Relaxed surfaces of YZr4N4 (C2/m)

Miller indices refer to the conventional cell with roughly a = 10.9 Å, b = 3.3 Å, c = 8.1 Å, beta = 119.5°. A slab's termination, or an adsorbate's site, needn't be the most stable one. Unless it was free, the lattice is the bulk crystal's, which may come from another functional.

A (31-2) slab (20 N, 5 Y and 20 Zr atoms), relaxed in r2SCAN:
45
Lattice="7.2949 0 0 -0.0465 7.3848 0 0 0 24.8032" pbc="T T F"
N 2.257 0.774 7.67
N 6.535 2.318 7.675
N 0.699 5.094 7.705
N 4.958 6.596 7.716
Y 7.242 7.378 7.692
Zr 2.824 6.022 7.775
Zr 4.385 1.365 7.882
Zr 1.392 2.953 7.866
Zr 5.877 4.465 7.851
Zr 2.146 0.731 9.999
N 1.483 2.946 10.037
N 5.796 4.466 10
N 4.321 1.426 10.081
Y 6.554 2.177 10.09
Zr 3.644 3.601 10.138
Zr 0.695 5.165 10.09
Zr 5.093 6.661 10.084
N -0.045 7.309 10.074
Zr 1.41 2.984 12.303
N 5.059 6.667 12.347
Zr 4.385 1.46 12.386
N 3.568 3.63 12.411
Y 5.809 4.395 12.402
N 0.755 5.161 12.392
Zr 7.232 7.33 12.417
N 6.558 2.123 12.456
Zr 2.912 5.806 12.501
N 4.368 1.481 14.729
Zr 6.524 2.129 14.719
Zr 3.627 3.625 14.713
Zr 0.678 5.189 14.665
Y 5.063 6.613 14.713
N 0.001 7.364 14.722
Zr 2.223 0.674 14.804
N 5.821 4.324 14.803
N 2.839 5.844 14.766
Zr 7.278 0.04 16.921
Zr 2.931 5.837 16.937
Zr 1.498 2.768 17.029
Zr 5.74 4.325 16.952
N 2.112 0.631 17.134
Y 4.375 1.412 17.111
N 6.659 2.194 17.087
N 3.623 3.696 17.098
N 5.083 6.472 17.128

A (101) slab (20 N, 5 Y and 20 Zr atoms), relaxed in r2SCAN:
45
Lattice="3.2927 0 0 0 16.5843 0 0 0 24.6492" pbc="T T F"
Y 1.646 1.644 7.661
N 0 3.392 7.723
N 0 6.618 7.708
N 0 13.216 7.658
N 0 16.441 7.74
Zr 1.646 8.056 7.8
Zr 1.646 11.695 7.816
Zr 1.646 14.872 7.859
Zr 1.646 4.936 7.989
N 1.646 8.305 9.944
Zr 0 0.002 10.038
N 1.646 1.587 9.987
Zr 0 3.146 10.022
N 1.646 11.508 9.999
N 1.646 14.964 9.987
Zr 0 6.712 10.059
Zr 0 9.91 10.078
Y 0 13.246 10.077
N 0 3.313 12.229
Zr 1.646 1.715 12.319
N 0 6.513 12.311
Y 1.646 8.254 12.325
N 0 9.996 12.338
Zr 1.646 11.594 12.294
Zr 1.646 14.793 12.33
Zr 1.646 4.914 12.355
N 0 13.195 12.42
Y 0 3.263 14.572
Zr 0 6.599 14.572
Zr 0 9.797 14.59
Zr 0 13.362 14.628
Zr 0 16.506 14.612
N 1.646 1.545 14.662
N 1.646 5 14.65
N 1.646 8.204 14.705
N 1.646 14.922 14.662
Zr 1.646 11.573 16.661
Zr 1.646 1.637 16.791
Zr 1.646 4.814 16.833
Zr 1.646 8.452 16.849
N 0 0.067 16.909
N 0 9.89 16.941
N 0 13.116 16.926
N 0 3.292 16.991
Y 1.646 14.865 16.988

A (201) slab (16 N, 4 Y and 16 Zr atoms), relaxed in r2SCAN:
36
Lattice="3.2927 0 0 1.6463 11.8282 0 0 0 27.5631" pbc="T T F"
Zr 1.646 9.198 7.832
N 3.293 7.772 8.013
N 3.293 4.685 8.644
Zr 1.646 6.243 8.631
Y 1.646 3.002 8.881
N 3.293 1.276 9.305
Zr 3.293 11.629 9.577
N 1.646 9.963 9.809
Zr 3.293 8.405 10.276
Zr 3.293 4.871 10.945
N 1.646 3.355 11.193
Zr 3.293 1.806 11.545
N 1.646 0.215 11.77
Y 1.646 10.373 12.15
N 3.293 8.65 12.51
Zr 1.646 7.069 12.859
N 3.293 5.496 13.082
Zr 1.646 3.937 13.459
Zr 1.646 0.482 14.105
N 1.646 10.751 14.481
Zr 3.293 9.178 14.704
N 1.646 7.597 15.053
Y 3.293 5.874 15.413
N 1.646 4.204 15.793
Zr 3.293 2.612 16.018
N 1.646 1.064 16.37
Zr 1.646 11.376 16.619
Zr 1.646 7.842 17.287
N 3.293 6.284 17.754
Zr 1.646 4.618 17.986
N 3.293 3.142 18.258
Y 1.646 1.417 18.682
Zr 3.293 10.004 18.932
N 1.646 11.561 18.919
N 1.646 8.475 19.551
Zr 3.293 7.049 19.731
